Relaxed structures from a DFT study of an N vacancy near the interface of Si3N4 on Si(111)

They can include metastable forms and reference structures, such as a clean host or a free molecule. Learned potentials proposed many of the starting structures, and made any amorphous part.

A periodic cell (H25N82Si172, charge +1), relaxed in r2SCAN:
279
Lattice="11.5491 0 0 0 13.3358 0 -0.9832 0.6514 26.3475" pbc="T T T"
Si 1.599 3.385 0.504
Si 7.441 6.508 0.535
Si 11.146 6.679 0.499
Si 3.618 6.928 0.57
Si 1.76 10.186 0.635
Si 11.201 0.302 0.731
Si 5.269 3.608 0.722
Si 5.676 10.183 0.661
Si 3.482 0.18 0.755
Si 9.304 10.234 0.912
Si 9.344 3.377 0.971
Si 7.469 0.175 1.147
Si 1.65 5.686 1.191
Si 11.303 9.003 1.262
Si 7.464 8.859 1.397
Si 3.668 9.107 1.436
Si 1.562 12.395 1.483
Si 5.453 12.384 1.513
Si 3.48 2.376 1.566
Si 7.258 2.475 1.593
Si 9.339 5.647 1.625
Si 5.436 5.766 1.555
Si 11.315 2.405 1.714
Si 9.416 12.413 1.798
Si 1.679 5.693 3.676
Si 11.327 9.021 3.714
Si 7.449 8.988 3.795
Si 3.635 9.062 3.801
Si 3.557 2.389 3.911
Si 7.389 2.425 3.934
Si 5.511 5.75 3.909
Si 1.631 12.4 3.856
Si 5.484 12.403 3.862
Si 11.304 2.384 4.023
Si 9.366 5.706 3.954
Si 9.425 12.394 4.078
Si 1.696 7.913 4.532
Si 3.569 4.617 4.644
Si 9.403 7.953 4.615
Si 3.572 11.278 4.603
Si 7.42 11.254 4.596
Si 1.669 1.259 4.74
Si 5.487 1.283 4.693
Si 9.329 1.308 4.744
Si 7.421 4.626 4.721
Si 11.33 4.627 4.667
Si 5.521 7.963 4.672
Si 11.333 11.216 4.681
Si 1.705 7.922 6.93
Si 3.602 11.287 6.948
Si 5.52 1.293 7.049
Si -0.242 4.61 7.03
Si 3.596 4.602 7.03
Si 9.395 7.95 6.979
Si 5.524 7.963 7.022
Si -0.225 11.278 7.02
Si 7.42 11.288 6.969
Si 1.684 1.277 7.087
Si 9.344 1.29 7.092
Si 7.451 4.62 7.063
Si 1.703 10.16 7.715
Si 9.359 10.184 7.705
Si -0.22 6.832 7.758
Si 3.614 6.815 7.794
Si 7.451 6.852 7.778
Si 5.508 10.193 7.787
Si -0.257 13.52 7.838
Si 3.617 13.481 7.799
Si 1.663 3.511 7.859
Si 5.54 3.513 7.866
Si 9.367 3.501 7.87
Si 7.413 13.499 7.864
Si 1.71 10.205 10.039
Si 9.366 10.191 10.027
Si -0.205 6.823 10.108
Si 7.449 6.847 10.123
Si 5.514 10.195 10.146
Si 3.643 13.478 10.136
Si 1.657 3.521 10.236
Si 9.355 3.48 10.249
Si 3.646 6.795 10.161
Si -0.245 13.56 10.209
Si 5.587 3.516 10.259
Si 7.413 13.498 10.26
Si -0.23 9.091 10.688
Si 3.624 2.373 10.848
Si 3.578 9.036 10.817
Si 7.462 9.078 10.833
Si 9.377 5.742 10.863
Si 1.703 12.423 10.894
Si 9.383 12.378 10.879
Si 1.713 5.755 11.012
Si -0.271 2.444 11.126
Si 5.585 5.746 11.079
Si 5.489 12.365 11.095
Si 7.457 2.354 11.193
Si -0.238 9.102 12.967
Si 3.635 2.375 13.149
Si 3.505 9.065 13.125
Si 9.402 5.81 13.181
Si 7.436 9.094 13.153
Si 9.393 12.354 13.2
Si 1.684 12.511 13.24
Si 1.823 5.8 13.405
Si 5.667 5.792 13.517
Si 5.421 12.291 13.524
Si -0.303 2.565 13.566
Si 7.483 2.294 13.695
Si 9.411 8.057 13.838
Si -0.184 11.274 13.876
Si 1.568 8.071 14.035
Si 5.464 8.141 14.008
Si 7.475 11.252 14.025
Si 1.685 1.441 14.08
Si 3.755 4.531 14.066
Si 3.387 11.147 14.141
Si -0.213 5.014 14.187
Si 9.532 1.052 14.332
Si 5.312 1.157 14.329
Si 7.679 4.668 14.345
N 9.757 8.218 15.543
H 7.643 11.058 15.5
N 5.388 8.765 15.629
N 0.126 11.212 15.621
N 3.837 3.968 15.714
N 1.962 1.683 15.799
H 6.635 2.486 15.817
N -0.489 5.829 15.815
N 1.095 8.432 15.757
N 2.987 10.509 15.782
H 9.445 9.099 15.941
N 9.82 13.559 15.893
N 4.731 1.127 16.06
N 8.122 4.845 16.08
H 6.216 8.581 16.192
Si 3.461 2.319 16.303
Si -0.355 7.603 16.267
Si 1.331 10.119 16.297
H 1.544 1.012 16.45
H -0.391 2.982 16.628
Si 4.264 9.627 16.604
Si 9.805 4.965 16.662
Si -0.611 12.359 16.676
N 6.771 2.495 16.828
N 10.24 3.311 16.908
Si 8.742 13.286 17.226
Si 7.185 4.051 17.329
Si 4.063 4.528 17.314
N 7.008 13.02 17.299
Si 5.87 1.132 17.402
H 8.329 7.705 17.413
H 2.965 7.794 17.439
H 1.988 5.454 17.636
H 3.49 12.408 17.578
N 5.732 5.108 17.737
N 3.514 8.589 17.74
N 5.171 10.592 17.687
N 9.624 11.836 17.671
N 0.606 13.059 17.743
N 3.495 2.985 17.887
N -0.602 8.109 17.974
N 0.989 10.413 17.997
N 2.908 5.572 18.05
Si 6.602 11.449 18.084
H 0.23 0.532 18.236
N 9.698 5.734 18.18
Si 9.623 2.671 18.37
Si 9.401 7.378 18.367
N 9.269 1.012 18.462
N 3.197 12.182 18.525
N 7.768 10.221 18.583
N 8.131 3.628 18.709
Si 1.529 11.937 18.711
Si 6.119 6.271 18.944
N 5.094 1.399 19.043
H 10.126 5.287 18.982
N 6.019 7.943 18.951
Si 0.1 9.321 18.996
Si 9.181 11.088 19.128
Si 4.346 8.406 19.208
Si 4.427 11.167 19.199
H 0.14 3.391 19.273
Si 3.801 2.579 19.494
N -0.651 2.818 19.536
N 5.887 12.026 19.536
H 7.246 0.967 19.573
Si 7.333 8.903 19.636
Si 3.012 5.572 19.779
N 8.623 7.777 19.808
Si 8.603 0.565 19.988
H 1.837 1.409 19.951
N 10.365 10.115 19.97
N 3.696 7.12 20.103
N 4.145 9.779 20.249
Si 5.561 13.56 20.197
N 4.082 4.211 20.289
Si 7.787 4.236 20.258
N 6.613 5.542 20.349
N 1.191 8.992 20.318
N 8.489 12.203 20.286
N 1.475 11.956 20.446
N 2.448 2.038 20.468
N 1.502 6.087 20.556
H 9.008 7.675 20.74
Si 2.168 7.677 20.822
N 9.296 4.526 20.959
Si 10.32 3.096 21.123
N 9.073 1.769 21.161
N 7.055 9.532 21.205
N 4.325 12.906 21.244
N 6.761 3.323 21.313
Si 5.505 4.506 21.297
Si 1.324 10.469 21.364
N 6.465 0.696 21.61
Si 7.585 11.248 21.607
Si 2.734 12.488 21.626
Si 10.175 9.981 21.74
N 0.389 3.869 21.819
Si 7.542 1.957 21.998
Si 0.687 5.532 21.958
Si 3.749 9.589 22.026
Si 2.021 2.014 22.196
N 2.727 10.896 22.323
N 2.686 8.224 22.355
Si 9.393 5.073 22.537
N 0.096 10.39 22.491
N 8.993 10.986 22.493
N -0.805 6.142 22.593
Si 5.44 13.072 22.564
Si 6.529 8.583 22.651
N 2.392 13.705 22.722
N 9.605 8.582 22.754
N 5.164 5.104 22.907
N 6.406 11.722 22.866
H 2.654 5.509 23.123
N 5.019 9.331 23.081
N 0.547 1.89 23.2
N 3.307 2.719 23.239
N 9.903 3.557 23.321
N 8.034 5.639 23.31
N 1.721 5.873 23.311
Si 0.069 3.503 23.512
Si 6.428 6.274 23.483
N 7.776 1.873 23.681
Si 10.5 7.432 23.694
Si 8.85 9.802 23.748
Si 1.974 7.538 23.792
Si 3.27 1.077 24
Si 4.364 3.888 24.011
Si 5.899 10.505 23.998
N 4.926 13.862 24.004
N 7.245 9.407 24.087
N 0.427 8.198 24.156
Si 0.148 9.933 24.163
Si 6.311 1.503 24.555
Si 9.095 2.635 24.569
N 5.577 2.984 24.827
Si 0.551 1.68 24.903
N 10.112 10.14 24.851
H 1.972 11.213 24.933
Si 8.349 5.711 25.023
H 3.904 8.034 24.963
H 4.934 12.168 25.13
N 0.587 3.474 25.171
H 6.27 3.643 25.183
N 9.692 6.855 25.167
N 2.978 7.668 25.173
N 1.078 10.851 25.239
N 10.315 1.445 25.342
H 3.376 5.595 25.342
N 6.74 6.426 25.258
H 10.044 11.064 25.257
N 5.039 11.166 25.303
N 2.142 0.985 25.363
N 3.857 4.705 25.411
N 8.55 4.028 25.556
H 7.644 13.321 25.597
H 8.11 11.266 25.824
N 7.028 0.745 25.856

A periodic cell (H25N82Si172, charge +1), relaxed in r2SCAN:
279
Lattice="11.5491 0 0 0 13.3358 0 -0.9832 0.6514 26.3475" pbc="T T T"
Si 1.626 3.377 0.512
Si 7.482 6.504 0.527
Si 11.192 6.688 0.5
Si 3.665 6.971 0.587
Si 1.77 10.204 0.628
Si 3.49 0.177 0.714
Si 11.187 0.299 0.725
Si 5.307 3.626 0.733
Si 5.703 10.192 0.661
Si 9.401 3.367 0.904
Si 9.323 10.235 0.91
Si 7.47 0.174 1.133
Si 1.697 5.693 1.178
Si 11.326 9.011 1.262
Si 7.487 8.857 1.391
Si 3.517 2.37 1.546
Si 3.684 9.14 1.45
Si 1.569 12.409 1.473
Si 5.456 12.389 1.51
Si 7.305 2.485 1.56
Si 9.382 5.637 1.599
Si 5.475 5.783 1.562
Si 11.344 2.401 1.707
Si 9.414 12.416 1.795
Si 1.712 5.703 3.665
Si 11.351 9.03 3.711
Si 7.47 8.993 3.789
Si 3.654 9.082 3.81
Si 1.646 12.412 3.848
Si 3.582 2.392 3.894
Si 7.423 2.436 3.909
Si 9.395 5.703 3.934
Si 5.54 5.763 3.912
Si 5.497 12.411 3.857
Si 11.322 2.39 4.016
Si 9.438 12.402 4.073
Si 1.719 7.921 4.53
Si 3.597 4.621 4.633
Si 9.426 7.954 4.599
Si 3.586 11.294 4.607
Si 7.435 11.26 4.59
Si 1.692 1.27 4.73
Si 5.516 1.295 4.676
Si 9.35 1.316 4.74
Si 7.45 4.632 4.711
Si 11.36 4.634 4.654
Si 5.542 7.976 4.672
Si 11.35 11.226 4.674
Si 1.726 7.93 6.927
Si 3.618 11.301 6.949
Si 5.544 1.305 7.034
Si -0.22 4.62 7.019
Si 3.618 4.609 7.02
Si 5.546 7.974 7.021
Si 9.416 7.955 6.966
Si -0.207 11.288 7.013
Si 7.437 11.297 6.962
Si 1.704 1.288 7.077
Si 9.363 1.299 7.087
Si 7.476 4.628 7.054
Si 1.719 10.17 7.711
Si 9.377 10.191 7.695
Si -0.237 0.195 7.831
Si -0.2 6.84 7.751
Si 3.636 6.822 7.79
Si 7.474 6.86 7.771
Si 5.525 10.204 7.784
Si 3.639 13.496 7.791
Si 1.684 3.521 7.851
Si 5.564 3.523 7.857
Si 9.39 3.511 7.863
Si 7.431 13.508 7.856
Si 1.726 10.216 10.035
Si 9.382 10.201 10.019
Si -0.187 6.834 10.101
Si 7.473 6.857 10.117
Si 5.531 10.206 10.142
Si 3.662 13.492 10.129
Si 1.674 3.532 10.228
Si 9.374 3.491 10.243
Si 3.668 6.803 10.159
Si -0.228 13.572 10.203
Si 5.607 3.529 10.25
Si 7.428 13.508 10.252
Si -0.215 9.102 10.681
Si 3.642 2.388 10.838
Si 3.594 9.046 10.81
Si 7.478 9.088 10.829
Si 9.398 5.751 10.863
Si 1.721 12.436 10.888
Si 9.399 12.39 10.869
Si 1.73 5.767 11.005
Si -0.255 2.456 11.123
Si 5.612 5.757 11.077
Si 5.504 12.376 11.09
Si 7.476 2.365 11.184
Si -0.226 9.116 12.96
Si 3.651 2.396 13.137
Si 3.517 9.073 13.117
Si 9.429 5.818 13.183
Si 7.449 9.104 13.151
Si 9.403 12.365 13.191
Si 1.696 12.528 13.235
Si 1.837 5.812 13.397
Si 5.704 5.804 13.518
Si 5.432 12.304 13.518
Si -0.289 2.573 13.568
Si 7.5 2.305 13.685
Si 9.426 8.066 13.832
Si -0.175 11.289 13.867
Si 3.78 4.558 14.046
Si 1.578 8.081 14.027
Si 5.476 8.152 14.005
Si 7.487 11.263 14.018
Si 1.705 1.46 14.078
Si 3.395 11.158 14.132
Si -0.191 5.018 14.198
Si 9.541 1.059 14.327
Si 5.327 1.177 14.313
Si 7.723 4.668 14.358
N 9.77 8.211 15.537
H 7.658 11.067 15.492
N 5.385 8.772 15.627
N 0.122 11.222 15.612
N 3.862 4.008 15.695
N 1.101 8.438 15.748
N 1.981 1.718 15.793
H 6.685 2.48 15.819
N -0.457 5.817 15.834
N 2.982 10.52 15.768
H 9.462 9.092 15.939
N 9.822 13.581 15.898
N 4.743 1.157 16.036
N 8.197 4.801 16.093
H 6.207 8.589 16.197
Si 3.484 2.361 16.286
Si -0.342 7.599 16.264
Si 1.329 10.128 16.285
H 1.568 1.047 16.449
Si 4.255 9.638 16.596
H -0.333 2.934 16.709
Si 9.867 4.939 16.712
Si -0.614 12.368 16.67
N 6.803 2.486 16.832
N 10.352 3.317 17.071
Si 8.74 13.3 17.223
Si 7.231 4.034 17.338
Si 4.097 4.567 17.297
N 7.009 13.024 17.273
Si 5.87 1.138 17.386
H 8.338 7.662 17.393
H 2.971 7.799 17.439
H 2.027 5.487 17.622
H 3.47 12.416 17.558
N 5.781 5.118 17.724
N 3.502 8.608 17.736
N 5.155 10.607 17.676
N 9.62 11.845 17.668
N 0.604 13.071 17.726
N 3.535 3.032 17.862
N 2.942 5.612 18.045
N -0.596 8.108 17.967
N 0.982 10.42 17.983
Si 6.592 11.454 18.056
H 0.233 0.536 18.234
N 9.725 5.729 18.215
Si 9.41 7.373 18.362
N 9.252 1.002 18.494
Si 9.662 2.65 18.481
N 3.183 12.201 18.509
N 7.76 10.22 18.557
N 8.152 3.618 18.739
Si 1.517 11.945 18.696
Si 6.145 6.289 18.928
N 6.011 7.957 18.927
N 5.072 1.406 19.012
H 10.193 5.314 19.012
Si 0.106 9.324 18.985
Si 9.174 11.075 19.114
Si 4.343 8.436 19.2
Si 4.418 11.201 19.2
H 7.176 0.903 19.532
Si 3.804 2.617 19.471
N 5.889 12.043 19.502
H 0.111 3.316 19.598
Si 7.322 8.909 19.613
N -0.678 2.703 19.764
Si 3.031 5.61 19.779
N 8.611 7.781 19.788
Si 8.517 0.512 19.972
H 1.987 1.307 20.005
N 10.359 10.1 19.953
N 3.704 7.16 20.11
N 4.142 9.813 20.238
Si 5.503 13.557 20.164
N 4.089 4.252 20.278
Si 7.771 4.257 20.263
N 6.618 5.572 20.35
N 1.191 9.006 20.312
N 8.468 12.167 20.294
N 2.464 2.1 20.427
N 1.441 11.964 20.426
N 1.543 6.102 20.609
H 8.988 7.689 20.725
Si 2.182 7.711 20.837
N 9.288 4.497 20.969
N 8.91 1.673 21.185
N 7.042 9.518 21.189
N 4.29 12.816 21.186
Si 10.074 2.933 21.267
N 6.725 3.344 21.302
Si 5.491 4.541 21.296
Si 1.322 10.485 21.358
N 6.35 0.713 21.589
Si 7.588 11.216 21.605
Si 2.678 12.539 21.603
Si 10.19 9.945 21.72
Si 7.409 1.946 21.997
N 0.862 3.838 22.031
Si 3.752 9.663 22.011
Si 0.911 5.513 22.088
Si 1.945 2.233 22.168
N 2.698 8.309 22.35
N 2.705 10.951 22.327
Si 9.455 5.087 22.515
N 0.092 10.391 22.483
N 8.994 10.918 22.478
Si 5.382 13.036 22.532
Si 6.507 8.579 22.635
N 2.383 13.826 22.611
N -0.664 6.029 22.678
N 9.656 8.515 22.732
N 5.193 5.117 22.921
N 6.421 11.735 22.854
N 9.951 3.45 23.149
N 5.021 9.368 23.066
N 0.484 1.818 23.218
H 2.855 5.68 23.211
N 3.293 2.771 23.273
N 8.104 5.665 23.293
N 1.903 5.989 23.407
Si 0.13 3.455 23.537
Si 6.47 6.273 23.48
N 7.727 1.869 23.665
Si 10.584 7.4 23.702
Si 8.867 9.73 23.725
Si 2.061 7.649 23.825
Si 3.229 1.115 23.93
Si 4.368 3.905 24.033
Si 5.927 10.512 23.993
N 4.88 13.845 23.97
N 7.252 9.384 24.067
N 0.474 8.223 24.168
Si 0.148 9.949 24.158
Si 6.263 1.471 24.549
Si 9.098 2.578 24.509
N 5.562 2.966 24.842
N 10.107 10.102 24.84
Si 0.513 1.618 24.898
H 1.92 11.312 24.907
Si 8.408 5.719 25.01
H 3.955 8.245 25.025
H 4.921 12.16 25.11
N 0.554 3.434 25.199
H 6.277 3.605 25.188
N 6.795 6.417 25.249
N 9.747 6.859 25.169
N 3.053 7.815 25.207
N 1.059 10.889 25.23
H 10.003 11.029 25.234
N 2.125 0.952 25.326
N 10.271 1.404 25.324
N 5.076 11.168 25.306
N 3.91 4.753 25.432
H 3.429 5.64 25.365
N 8.64 4.015 25.476
H 7.599 13.268 25.576
N 6.991 0.699 25.834
H 8.13 11.262 25.821

A periodic cell (H25N82Si172, charge +1), relaxed in r2SCAN:
279
Lattice="11.5491 0 0 0 13.3358 0 -0.9832 0.6514 26.3475" pbc="T T T"
Si 1.55 3.334 0.511
Si 11.149 6.692 0.494
Si 3.606 6.884 0.536
Si 7.428 6.354 0.632
Si 5.676 10.105 0.62
Si 11.22 0.247 0.731
Si 1.776 10.151 0.654
Si 3.487 0.131 0.775
Si 5.158 3.554 0.837
Si 9.275 10.171 0.88
Si 9.345 3.344 1.042
Si 7.473 0.195 1.136
Si 1.635 5.647 1.186
Si 11.3 8.992 1.272
Si 7.448 8.777 1.387
Si 3.67 9.052 1.44
Si 5.478 12.332 1.46
Si 1.568 12.351 1.505
Si 3.395 2.305 1.644
Si 5.385 5.724 1.592
Si 7.229 2.466 1.656
Si 9.378 5.614 1.68
Si 11.296 2.331 1.756
Si 9.398 12.362 1.752
Si 1.666 5.666 3.678
Si 11.314 8.999 3.722
Si 7.437 8.95 3.79
Si 3.63 9.03 3.803
Si 5.491 12.37 3.828
Si 5.485 5.723 3.942
Si 1.627 12.37 3.873
Si 3.523 2.353 3.972
Si 7.358 2.414 3.987
Si 9.379 5.688 3.998
Si 9.41 12.363 4.042
Si 11.299 2.348 4.059
Si 1.685 7.887 4.532
Si 9.393 7.937 4.634
Si 7.414 11.22 4.589
Si 3.576 11.25 4.593
Si 5.465 1.24 4.705
Si 9.312 1.273 4.743
Si 3.545 4.591 4.669
Si 7.414 4.621 4.74
Si 11.332 4.595 4.692
Si 5.51 7.941 4.688
Si 11.318 11.195 4.678
Si 1.648 1.215 4.79
Si 1.689 7.898 6.927
Si 3.596 11.265 6.942
Si -0.248 4.589 7.049
Si 3.579 4.585 7.047
Si 5.51 7.946 7.037
Si 9.376 7.934 6.995
Si -0.242 11.261 7.017
Si 7.408 11.266 6.968
Si 1.669 1.25 7.126
Si 5.506 1.264 7.059
Si 9.326 1.265 7.096
Si 7.439 4.606 7.077
Si 1.688 10.137 7.7
Si 9.348 10.169 7.711
Si -0.237 6.817 7.764
Si 3.597 6.8 7.804
Si 7.432 6.835 7.798
Si 5.496 10.178 7.798
Si 3.608 13.451 7.809
Si 1.654 3.492 7.879
Si 5.527 3.492 7.864
Si 9.355 3.482 7.871
Si -0.278 13.496 7.852
Si 7.399 13.473 7.873
Si 1.693 10.181 10.025
Si 9.353 10.181 10.031
Si -0.23 6.815 10.111
Si 7.417 6.829 10.143
Si 3.635 13.458 10.141
Si 1.652 3.513 10.245
Si 9.347 3.471 10.248
Si 3.625 6.784 10.169
Si 5.499 10.19 10.16
Si -0.262 13.545 10.219
Si 5.571 3.502 10.251
Si 7.4 13.482 10.269
Si -0.248 9.079 10.702
Si 3.616 2.354 10.842
Si 3.56 9.026 10.822
Si 7.449 9.068 10.828
Si 9.355 5.735 10.868
Si 1.691 12.394 10.87
Si 9.368 12.362 10.89
Si 1.686 5.754 11.013
Si -0.276 2.439 11.12
Si 5.548 5.721 11.099
Si 5.477 12.36 11.121
Si 7.447 2.348 11.178
Si -0.265 9.098 12.988
Si 3.619 2.358 13.137
Si 3.486 9.063 13.131
Si 7.41 9.096 13.142
Si 9.356 5.816 13.186
Si 9.383 12.357 13.211
Si 1.677 12.469 13.205
Si 1.786 5.818 13.399
Si -0.284 2.586 13.545
Si 5.592 5.749 13.54
Si 5.412 12.329 13.559
Si 7.476 2.325 13.662
Si 9.376 8.063 13.854
Si -0.191 11.271 13.88
Si 1.674 1.381 14.031
Si 5.445 8.105 13.972
Si 7.458 11.254 14.028
Si 3.65 4.491 14.089
Si 1.543 8.079 14.059
Si -0.246 5.05 14.187
Si 3.396 11.142 14.152
Si 9.549 1.091 14.28
Si 5.325 1.22 14.349
Si 7.624 4.69 14.346
H 7.642 11.042 15.499
N 9.694 8.251 15.57
N 5.41 8.721 15.59
N 0.167 11.249 15.62
N 1.957 1.48 15.743
N 3.554 3.894 15.7
H 7.073 2.257 15.815
N -0.541 5.896 15.797
N 1.054 8.455 15.781
N 3.015 10.476 15.792
N 9.883 13.627 15.842
H 9.381 9.144 15.94
N 4.777 1.238 16.083
N 8.05 4.895 16.051
H 6.168 8.383 16.18
Si 3.349 2.259 16.321
Si -0.41 7.643 16.287
Si 1.35 10.131 16.307
H 1.548 0.796 16.386
H -0.383 3.168 16.623
Si 9.7 5.056 16.604
Si 4.323 9.593 16.586
Si -0.55 12.438 16.644
N 7.107 2.356 16.829
N 10.2 3.419 16.802
N 7.067 13.075 17.246
Si 8.796 13.4 17.175
Si 7.059 4.042 17.292
Si 4.009 4.432 17.287
Si 5.952 1.2 17.38
H 3.23 7.648 17.438
H 8.192 7.847 17.484
N 5.595 4.731 17.576
N 5.244 10.602 17.627
H 3.537 12.498 17.567
H 1.938 5.403 17.675
N 3.676 8.511 17.738
N 9.707 11.967 17.655
N 0.678 13.083 17.734
N 3.272 2.891 17.906
N 2.878 5.536 18.033
N 10.853 8.19 18.018
N 1.027 10.425 18.01
Si 6.627 11.556 17.986
N 9.617 5.832 18.142
H 0.346 0.592 18.194
Si 9.58 2.795 18.263
N 9.368 1.113 18.405
Si 9.292 7.457 18.356
N 7.881 10.415 18.441
N 3.246 12.193 18.491
N 8.117 3.706 18.679
Si 1.585 11.958 18.704
H 10.288 5.473 18.813
N 5.151 1.458 19.044
Si 0.102 9.369 19.012
H 0.123 3.605 19.085
Si 4.473 11.163 19.121
Si 9.268 11.253 19.107
Si 4.447 8.368 19.243
N 6.148 8.137 19.306
N -0.635 3.002 19.378
H 7.339 1.099 19.55
Si 3.775 2.561 19.465
N 5.896 12.088 19.45
Si 7.359 9.307 19.57
Si 3.053 5.584 19.735
Si 8.711 0.697 19.916
H 1.626 1.801 19.895
N 8.516 7.842 19.936
N 10.371 10.199 19.977
N 3.7 7.132 20.121
Si 7.759 4.274 20.221
N 4.13 9.812 20.19
Si 5.618 13.592 20.179
N 4.052 4.185 20.29
N 1.182 9.01 20.335
N 8.624 12.361 20.286
N 1.565 11.959 20.445
N 2.435 1.95 20.494
N 6.611 5.553 20.487
N 1.495 6.107 20.531
Si 6.883 7.169 20.533
H 9.142 7.991 20.734
Si 2.179 7.686 20.8
Si 10.369 3.214 20.96
N 9.249 4.555 20.995
N 9.189 1.86 21.119
N 7.252 9.977 21.111
N 6.737 3.289 21.262
Si 5.467 4.481 21.26
N 4.42 13.011 21.303
Si 1.408 10.479 21.368
N 6.644 0.635 21.584
Si 2.834 12.479 21.613
Si 7.75 11.558 21.672
N 0.318 3.903 21.779
Si 10.251 10.139 21.751
Si 7.637 1.993 21.927
Si 0.64 5.566 21.91
Si 3.806 9.581 21.949
Si 2.046 1.874 22.192
N 2.71 8.242 22.341
Si 6.723 8.794 22.318
N 2.826 10.895 22.318
N 0.184 10.465 22.509
Si 9.381 5.013 22.599
N 10.686 6.168 22.592
N 9.125 11.168 22.577
Si 5.552 13.151 22.606
N 9.668 8.693 22.689
N 2.446 13.615 22.79
N 5.036 4.988 22.905
N 5.166 9.318 22.885
H 2.641 5.565 22.969
N 6.498 11.808 22.98
N 0.589 1.879 23.18
N 3.274 2.649 23.238
N 1.71 5.869 23.264
N 7.966 5.457 23.419
Si 0.103 3.492 23.478
N 9.964 3.615 23.452
N 7.862 1.955 23.625
Si 10.507 7.495 23.646
Si 8.917 9.884 23.729
Si 1.996 7.541 23.76
N 7.324 9.363 23.936
Si 5.954 10.452 23.932
N 5.038 0.717 24.019
Si 3.305 1.041 24.037
Si 4.187 3.85 23.981
Si 6.383 5.159 24.005
N 0.451 8.211 24.13
Si 0.205 9.953 24.163
Si 6.415 1.725 24.504
Si 9.173 2.652 24.627
N 5.824 3.398 24.679
Si 0.593 1.669 24.893
N 10.168 10.137 24.867
H 3.974 7.704 24.953
H 2.035 11.183 24.982
Si 8.445 5.699 25.11
N 9.681 6.923 25.14
H 5.021 12.074 25.121
N 0.647 3.447 25.163
N 2.981 7.642 25.155
N 1.125 10.841 25.267
N 5.053 11.062 25.252
H 10.105 11.058 25.285
N 2.175 0.967 25.385
N 10.369 1.423 25.355
N 6.732 6.126 25.432
N 3.695 4.491 25.47
H 2.783 4.94 25.454
H 7.666 13.589 25.539
H 5.814 3.527 25.706
N 8.652 4.013 25.656
H 8.083 11.183 25.784
N 7.108 1.04 25.869
